Relaxed structures: amorphous Hf79Al12Sr9 oxide

A learned potential made each cell by melting and quenching, and DFT then relaxed it at 0 K.

A cell of the glass, with its volume free (Al4Hf28O65Sr3), relaxed in r2SCAN+rVV10:
100
Lattice="10.7616 0 0 0 10.7616 0 0 0 10.7616" pbc="T T T"
O 2.559 5.029 0.132
Hf 4.672 5.12 0.11
O 5.928 1.564 0.168
O 7.445 10.17 0.55
Hf 8.596 4.455 0.631
O 2.23 9.441 0.639
O 10.616 4.512 0.79
O 8.205 6.414 0.814
O 0.344 7.178 0.764
O 4.797 9.854 0.839
O 4.124 3.311 1.009
O 1.524 2.035 1.24
O 4.844 6.652 1.373
O 8.922 8.613 1.703
O 9.554 0.692 1.811
Hf 1.127 0.12 1.898
Hf 5.682 2.541 2.044
O 7.597 3.204 2.051
Sr 2.393 7.314 2.189
Hf 9.835 6.88 2.4
Hf 8.124 10.225 2.59
O 6.419 0.683 2.715
O 9.151 5.021 2.664
O 3.03 0.303 2.753
Sr 0.45 3.557 2.841
Hf 4.864 10.143 2.835
O 5.691 4.536 3.036
O 0.796 9.172 3.069
Hf 5.402 6.741 3.312
O 0.706 6.18 3.374
O 6.626 8.864 3.4
O 4.1 8.406 3.613
O 4.574 2.303 3.754
Hf 7.69 4.305 3.812
O 0.834 1.187 3.872
O 7.199 6.312 4.034
O 3.861 5.911 4.272
O 9.398 7.66 4.256
O 9.203 2.997 4.448
O 2.457 3.417 4.376
O 9.107 10.223 4.354
Hf 2.844 1.434 4.471
Hf 4.473 4.102 4.865
Hf 0.165 8.801 4.937
O 4.447 10.698 4.905
Hf 9.911 1.276 5.121
O 6.499 3.435 5.25
Hf 7.678 8.162 5.185
Sr 1.15 5.131 5.543
O 2.107 8.371 5.669
Hf 4.001 8.954 5.657
O 5.707 7.958 5.799
O 0.106 10.389 6.174
O 8.175 1.128 6.314
O 2.648 0.78 6.509
Al 7.112 2.498 6.536
O 7.718 6.597 6.506
O 0.034 7.361 6.496
O 3.679 3.337 6.643
O 0.142 2.232 6.711
O 5.161 5.412 6.686
O 10.012 4.771 6.942
O 8.119 9.188 6.881
O 5.846 1.957 7.628
O 2.398 5.68 7.599
Hf 5.945 7.013 7.696
Hf 1.849 7.589 7.658
O 3.946 8.321 7.689
Al 8.338 10.725 7.655
Hf 0.951 0.558 7.751
Al 3.944 4.78 7.833
Hf 9.288 6.439 7.75
Hf 3.885 1.681 7.885
O 7.902 3.355 7.851
Hf 9.911 3.298 8.272
O 9.789 0.81 8.51
O 1.522 9.517 8.508
O 7.625 6.957 8.943
O 0.144 7.156 8.903
O 4.473 0.053 9.123
O 7.356 0.448 9.084
O 2.235 1.494 9.073
O 4.762 5.972 9.078
O 4.126 3.434 9.151
O 0.925 3.68 9.281
Hf 6.742 2.611 9.415
O 9.46 5.066 9.404
O 5.891 8.664 9.717
O 2.397 7.518 9.767
O 9.301 9.158 9.771
Hf 3.793 9.049 9.915
Hf 0.742 5.583 10.145
O 8.714 2.565 10.223
Hf 0.604 8.778 10.243
Al 5.979 10.603 10.295
Hf 9.107 0.476 10.537
Hf 2.425 2.935 10.537
O 6.55 4.277 10.564
Hf 7.777 8.14 10.602
O 0.283 10.731 10.737

A cell of the glass, with its volume free (Al4Hf28O65Sr3), relaxed in r2SCAN+rVV10:
100
Lattice="10.8294 0 0 0 10.8294 0 0 0 10.8294" pbc="T T T"
Hf 4.944 10.441 0.109
O 2.986 0.184 0.168
Sr 8.627 2.018 0.184
O 1.117 8.869 0.25
O 9.064 4.415 0.404
Hf 8.371 9.42 0.441
Hf 1.027 0.125 0.508
O 4.931 8.605 0.475
O 6.318 3.224 0.634
O 1.093 4.013 1.11
Hf 7.172 5.039 1.155
O 5.747 6.348 1.309
O 2.759 7.261 1.302
O 10.719 1.419 1.636
Al 10.242 5.212 1.583
O 5.535 0.553 1.712
O 8.413 0.141 1.82
Hf 4.64 2.345 1.868
Hf 2.671 5.328 1.885
O 8.747 6.216 2.054
O 7.198 8.583 2.136
O 4.279 4.258 2.198
O 9.88 8.86 2.239
Hf 5.149 7.895 2.335
Hf 1.273 8.29 2.289
O 0.619 6.26 2.485
O 2.771 1.732 2.573
O 1.094 10.326 2.627
Hf 0.911 2.805 2.768
O 9.982 3.83 2.787
O 6.968 4.237 2.912
Al 8.62 7.739 2.907
O 3.278 9.056 3.094
Hf 9.912 0.127 3.154
O 4.14 6.405 3.508
O 1.916 4.355 3.622
Sr 6.727 10.79 3.69
O 5.358 2.573 3.861
O 8.648 1.808 4.006
Hf 2.641 0.097 4.1
Hf 5.272 4.622 4.161
Hf 8.42 3.877 4.274
O 1.397 7.775 4.262
O 4.507 0.351 4.413
O 0.655 1.463 4.352
O 5.545 8.462 4.401
O 8.683 7.705 4.608
Hf 0.872 5.853 4.653
O 9.789 5.166 4.861
Hf 3.385 7.814 4.914
O 9.223 10.361 4.934
O 6.843 4.854 5.261
O 2.64 6.118 5.749
O 2.632 9.569 5.748
Hf 4.766 1.889 5.753
O 4.198 3.868 5.756
O 2.747 1.436 5.883
Hf 8.84 1.22 6.025
Al 1.156 2.148 5.976
Al 5.917 8.62 6.119
O 6.786 1.304 6.157
O 8.921 3.228 6.235
O 1.076 3.915 6.193
O 0.055 6.557 6.418
Hf 9.163 7.759 6.491
O 4.45 7.8 6.722
O 5.319 10.174 6.799
O 10.771 1.316 6.938
Hf 10.105 4.711 6.924
O 7.276 8.258 7.101
Hf 3.062 4.831 7.265
O 10.365 8.96 7.556
Hf 3.464 9.507 7.612
O 8.787 6.098 7.727
O 8.554 0.245 7.839
O 4.813 2.078 7.897
Hf 6.515 0.548 8.139
Hf 10.575 10.66 8.325
O 2.387 3.216 8.38
O 4.675 4.99 8.422
O 1.878 10.67 8.384
O 1.689 5.728 8.534
O 10.24 4.135 8.879
O 7.11 2.233 9.041
O 3.23 8.123 9.025
O 4.536 10.734 8.978
Sr 5.76 7.138 9.148
Hf 3.016 1.46 9.182
Hf 5.665 3.509 9.469
Hf 9.052 5.834 9.694
Hf 1.197 4.095 9.847
O 7.039 5.153 9.824
O 1.14 1.844 10.097
Hf 1.957 7.113 10.141
O 6.938 10.357 10.121
O 8.388 7.659 10.295
O 9.979 10.547 10.312
O 4.178 2.439 10.551
O 0.095 6.086 10.638
O 2.788 5.269 10.678

A cell of the glass, with its volume free (Al4Hf27O64Sr4), relaxed in r2SCAN+rVV10:
99
Lattice="10.8136 0 0 0 10.8136 0 0 0 10.8136" pbc="T T T"
O 9.03 3.098 0.291
Sr 8.198 6.685 0.35
O 7.129 0.816 0.399
O 7.862 9.078 0.532
Sr 1.652 5.915 0.708
Sr 2.545 1.697 0.768
O 0.693 3.381 0.837
O 5.622 6.537 1.008
O 6.562 3.342 1.265
O 4.681 0.182 1.44
O 9.914 5.438 1.676
Al 9.963 3.665 1.753
Hf 4.986 4.609 1.779
O 10.032 8.547 2.056
Hf 5.931 1.562 2.231
O 2.209 10.732 2.346
O 9.99 0.201 2.429
O 4.272 2.803 2.363
Hf 8.341 9.627 2.394
O 3.923 8.188 2.518
O 1.248 7.485 2.565
O 3.325 5.36 2.737
Hf 5.9 7.387 2.812
O 7.978 7.541 2.85
Hf 0.704 9.621 2.995
O 6.225 9.431 3.076
Hf 10.108 6.782 3.172
Hf 3.913 10.022 3.248
O 7.612 0.889 3.261
O 6.329 5.342 3.279
O 9.694 3.121 3.396
Hf 2.705 6.921 3.877
O 5.086 0.875 3.99
O 0.644 5.46 4.142
Hf 9.588 1.226 4.172
O 4.749 6.948 4.398
O 2.259 9.075 4.377
O 8.606 9.743 4.485
O 8.809 5.917 4.716
O 0.297 10.773 4.709
Sr 3.811 3.264 4.809
O 10.629 8.089 4.847
Al 7.089 4.948 4.899
Hf 6.691 10.487 4.885
O 6.233 3.361 5.095
O 4.708 9.625 5.299
Hf 10.245 4.467 5.39
O 10.743 2.483 5.718
Hf 8.809 8.062 5.831
O 8.357 1.172 5.878
O 2.696 1.269 5.873
O 6.882 8.6 5.894
O 2.859 6.784 5.964
Hf 1.032 9.422 6.087
O 6.377 6.008 6.237
Hf 5.057 7.693 6.194
O 8.25 4.088 6.376
O 6.141 0.507 6.633
O 2.231 3.99 6.679
Hf 4.139 0.275 6.783
Hf 6.763 2.454 6.827
O 0.112 5.537 6.916
O 2.849 9.505 6.952
Hf 1.442 2.204 7.143
O 9.661 9.449 7.068
O 4.674 2.379 7.225
O 0.683 0.186 7.464
O 8.835 6.916 7.511
Hf 9.457 0.731 7.582
Hf 2.175 5.848 7.59
O 1.026 7.997 7.765
Hf 7.455 5.446 7.879
O 4.598 7.85 8.086
O 4.063 5.258 8.212
O 10.508 2.329 8.323
O 7.925 1.737 8.52
Al 10.203 6.148 8.477
O 6.418 3.755 8.587
O 3.819 0.028 8.808
Hf 4.154 3.383 8.915
Hf 2.894 8.887 8.906
O 2.277 2.632 9.087
O 9.072 4.857 9.131
Hf 10.661 9.046 9.09
O 6.61 10.056 9.107
O 0.808 5.19 9.249
O 6.615 6.44 9.333
O 2.661 6.928 9.513
O 9.435 10.62 9.459
Hf 10.604 3.573 9.803
O 10.122 7.345 9.836
Hf 4.715 6.672 9.866
O 5.115 2.012 10.149
O 1.416 9.621 10.058
Hf 7.18 2.649 10.236
Al 7.898 10.346 10.192
Hf 5.164 10.592 10.256
O 4.353 8.737 10.428
O 4.146 4.694 10.713

A cell of the glass, with its volume free (Al4Hf28O65Sr3), relaxed in r2SCAN+rVV10:
100
Lattice="10.7501 0 0 0 10.7501 0 0 0 10.7501" pbc="T T T"
O 5.484 8.694 0.126
Hf 4.623 6.73 0.154
O 0.625 7.47 0.343
Hf 0.826 1.093 0.368
O 1.524 3.148 0.392
O 1.686 9.877 0.442
O 8.189 8.775 0.487
O 8.485 3.31 0.638
O 5.079 0.876 0.869
O 5.37 3.67 0.886
Hf 6.847 2.205 1.031
O 10.476 5.168 1.062
Hf 9.462 7.222 1.141
Al 9.165 10.251 1.056
Hf 3.484 2.7 1.165
Hf 1.716 5.635 1.228
O 7.591 0.323 1.399
O 3.074 7.328 1.385
O 10.128 0.908 1.737
O 2.353 1.189 1.817
Hf 5.899 9.967 1.848
O 5.301 6.195 2.009
O 3.049 4.449 2.133
O 10.239 9.097 2.083
Hf 1.659 8.689 2.179
O 3.955 9.48 2.48
O 4.397 2.441 2.948
O 1.09 6.644 2.919
O 8.802 6.735 2.923
O 7.117 2.76 3.036
O 6.509 8.391 2.997
Sr 9.166 4.271 3.056
Hf 5.056 4.396 3.157
Hf 4.565 7.599 3.424
Hf 3.536 0.637 3.514
O 1.545 10.248 3.545
O 5.648 0.314 3.569
Hf 10.506 0.417 3.67
O 10.609 2.408 3.703
O 3.847 5.752 4.128
O 8.655 10.738 4.111
O 6.662 5.405 4.162
O 2.668 8.082 4.177
Hf 7.209 1.208 4.434
Hf 7.613 7.271 4.441
Hf 2.05 6.29 4.819
O 2.881 2.252 4.904
O 0.769 4.713 5.031
O 5.155 3.647 5.165
O 5.62 7.725 5.205
Hf 0.98 2.729 5.289
O 3.683 10.533 5.302
O 8.732 5.46 5.547
O 0.4 0.773 5.697
O 7.663 2.511 5.944
O 8.447 8.346 5.941
Hf 6.928 4.402 5.961
O 6.621 0.129 6.146
Sr 1.823 9.331 6.193
Al 4.947 10.5 6.432
O 3.403 6.681 6.526
Hf 3.962 2.836 6.587
O 0.905 6.708 6.59
O 10.342 3.161 6.757
Hf 10.26 5.162 6.816
O 1.951 2.468 7.248
Hf 5.217 7.422 7.186
O 6.531 5.857 7.267
O 4.719 1.188 7.477
O 8.84 0.784 7.591
O 5.928 3.351 7.558
O 4.617 9.273 7.563
Hf 8.705 9.363 7.615
O 10.744 9.924 7.709
Hf 0.013 1.255 7.769
Hf 6.966 1.457 7.791
O 3.533 4.316 7.997
O 8.768 4.924 8.307
Hf 2.414 6.413 8.271
O 7.028 7.844 8.561
O 2.018 8.338 8.597
O 0.797 5.043 8.707
Al 7.521 6.134 8.902
O 4.24 7.075 8.934
O 9.564 8.088 8.893
O 7.106 10.353 8.895
Hf 1.925 3.316 9.116
O 1.599 0.917 9.196
O 10.545 2.626 9.388
Hf 5.251 3.802 9.421
Hf 0.456 9.003 9.6
Sr 3.838 10.501 9.625
O 6.655 2.321 9.673
O 3.711 2.535 9.854
O 6.075 5.55 9.899
Al 6.988 8.942 9.929
Hf 9.609 4.327 10.169
O 2.971 5.416 10.293
O 10.042 10.595 10.263
O 8.512 6.127 10.466

A cell of the glass, with its volume free (Al4Hf27O63Sr3), relaxed in r2SCAN+rVV10:
97
Lattice="10.6612 0 0 0 10.6612 0 0 0 10.6612" pbc="T T T"
O 3.449 2.053 0.097
Hf 2.897 8.261 0.078
O 9.89 6.232 0.293
O 4.705 5.244 0.354
O 0.949 8.773 0.355
O 8.049 1.755 0.626
O 7.811 4.721 0.794
O 9.132 9.774 0.937
O 0.706 1.088 1.004
Hf 2.791 5.329 1.229
O 1.24 4.085 1.335
O 6.606 7.217 1.309
O 5.543 3.139 1.539
Hf 9.811 4.384 1.52
O 4.356 8.498 1.45
O 6.343 10.014 1.592
Sr 3.946 0.574 1.822
Hf 8.012 0.418 1.939
Hf 6.114 5.363 1.919
O 2.129 7.058 2.188
Sr 10.082 7.842 2.21
O 4.171 5.265 2.786
Hf 0.525 1.345 3.023
O 9.817 2.89 3.012
Hf 5.99 8.505 2.99
O 2.383 2.059 3.06
Al 6.036 2.905 3.224
O 9.715 5.493 3.197
O 7.998 8.086 3.335
O 6.906 1.438 3.39
O 7.112 4.299 3.428
O 1.184 9.868 3.391
O 9.332 0.248 3.666
Hf 2.508 8.239 3.734
O 5.938 6.689 3.974
O 4.278 9.103 3.998
O 4.784 3.218 4.409
Hf 8.95 4.2 4.597
O 6.657 9.758 4.624
Hf 4.524 5.252 4.805
O 4.131 0.772 5.032
Hf 2.921 2.289 4.998
O 3.225 6.799 4.97
O 0.884 1.374 5.053
Hf 7.769 0.846 5.159
Hf 7.711 7.449 5.19
O 1.103 8.102 5.243
Hf 0.034 9.903 5.24
O 2.874 4.279 5.631
O 7.56 2.844 5.718
O 8.546 5.745 5.737
O 9.162 8.681 5.755
Hf 5.009 9.957 5.915
O 10.194 3.568 6.174
O 9.398 0.625 6.274
O 5.903 5.292 6.362
Hf 2.269 7.271 6.748
O 6.308 8.068 6.665
O 3.485 8.915 6.72
O 6.657 0.462 6.824
O 1.024 10.336 6.936
O 2.334 2.16 7.001
Hf 0.291 1.664 7.203
Hf 6.6 3.69 7.381
Al 10.187 4.624 7.628
O 1.105 5.761 7.557
O 3.687 6.03 7.552
Hf 2.658 4.129 7.685
O 4.422 0.352 7.775
Sr 8.254 9.453 7.88
O 4.626 3.378 7.982
Hf 5.511 6.747 7.99
Hf 2.654 10.263 8.239
O 0.698 3.424 8.433
O 9.545 6.137 8.382
Al 5.958 0.762 8.451
O 8.511 3.848 8.465
O 1.974 8.263 8.582
O 9.406 1.022 8.917
O 6.35 5.124 8.899
O 1.275 0.937 9.116
O 6.563 2.301 9.11
O 10.082 8.832 9.051
O 7.203 7.496 9.317
Hf 0.373 7.143 9.424
O 4.587 7.809 9.476
O 6.536 10.184 9.48
Al 8.561 2.388 9.716
Hf 8.134 5.742 9.738
O 2.817 4.108 9.76
Hf 4.783 3.369 10.183
O 3.278 10.104 10.153
Hf 1.386 2.659 10.347
Hf 10.498 10.374 10.293
O 2.073 6.423 10.367
O 10.005 3.198 10.536
Hf 6.026 8.647 10.595

A cell of the glass, with its volume free (Al4Hf27O63Sr3), relaxed in r2SCAN+rVV10:
97
Lattice="10.8424 0 0 0 10.8424 0 0 0 10.8424" pbc="T T T"
Hf 9.511 2.217 0.059
O 3.214 6.885 0.354
Hf 5.622 9.225 0.505
Hf 1.329 4.291 0.633
O 1.06 9.163 0.693
Al 6.191 2.943 0.847
O 3.853 10.115 0.949
O 10.683 0.752 1.112
O 5.752 4.738 1.127
O 7.981 8.34 1.144
O 7.909 2.784 1.246
O 10.378 3.589 1.29
Sr 10.474 7.238 1.36
Hf 6.907 6.442 1.692
O 6.333 10.616 1.821
O 8.637 5.565 2.047
O 5.073 2.417 2.135
O 5.482 7.973 2.103
Hf 4.224 0.483 2.449
O 1.298 5.194 2.352
O 2.349 0.977 2.683
Hf 8.099 9.884 2.678
Hf 9.059 3.702 2.769
Hf 0.419 0.734 3.046
O 10.19 9.581 3.054
O 8.477 0.898 3.211
O 3.744 5.7 3.232
Hf 5.133 4.227 3.395
O 6.177 6.036 3.514
O 10.627 2.496 3.584
Hf 4.486 7.558 3.727
O 4.302 9.737 3.762
O 7.065 3.297 3.925
O 2.343 7.895 3.872
O 10.828 6.872 3.966
Hf 1.885 5.908 4.068
Al 7.459 1.582 4.421
O 7.38 9.285 4.37
O 3.751 3.252 4.466
O 9.18 4.557 4.572
Hf 0.54 8.807 4.581
O 5.812 1.08 4.88
O 0.881 10.767 4.974
O 5.389 7.912 5.517
Hf 9.847 6.107 5.643
Hf 4.907 10.153 5.616
O 0.92 5.235 5.708
O 8.473 2.06 5.769
O 5.564 4.55 5.755
O 9.652 8.263 5.761
Sr 0.04 2.784 5.931
Hf 7.633 4.013 5.936
O 3.294 6.282 5.916
Hf 4.621 2.455 6.013
O 7.727 6.274 6.033
O 3.543 0.757 6.063
Hf 7.477 8.277 6.156
O 1.325 8.512 6.485
O 6.425 10.041 6.942
O 9.286 4.447 7.019
Hf 5.088 6.183 6.967
O 6.477 2.661 7.187
O 3.9 9.506 7.292
Hf 2.027 10.579 7.272
O 1.586 1.71 7.448
Hf 1.887 6.396 7.421
O 10.565 6.513 7.569
O 4.048 2.916 7.928
O 6.216 7.637 7.909
Hf 10.477 8.539 7.855
O 8.468 8.754 7.87
O 0.001 10.475 7.941
Sr 8.055 0.779 7.974
O 1.282 4.522 8.167
Al 5.431 9.22 8.321
O 3.641 6.276 8.449
Al 5.665 3.252 8.634
O 5.734 4.991 8.642
Hf 2.208 2.947 8.834
Hf 9.94 4.986 8.922
O 1.478 7.86 8.878
O 9.127 3.211 9.27
O 2.076 10.516 9.351
O 8.558 6.161 9.623
O 6.695 9.722 9.639
Hf 7.921 8.018 9.7
O 4.425 8.854 9.696
O 9.9 8.679 9.9
O 9.189 0.497 9.983
O 5.976 2.415 10.077
O 0.872 2.557 10.269
Hf 4.503 5.735 10.275
Hf 0.156 10.449 10.266
O 3.171 4.116 10.434
Hf 2.583 8.625 10.383
O 0.356 5.59 10.457
O 6.148 7.093 10.664
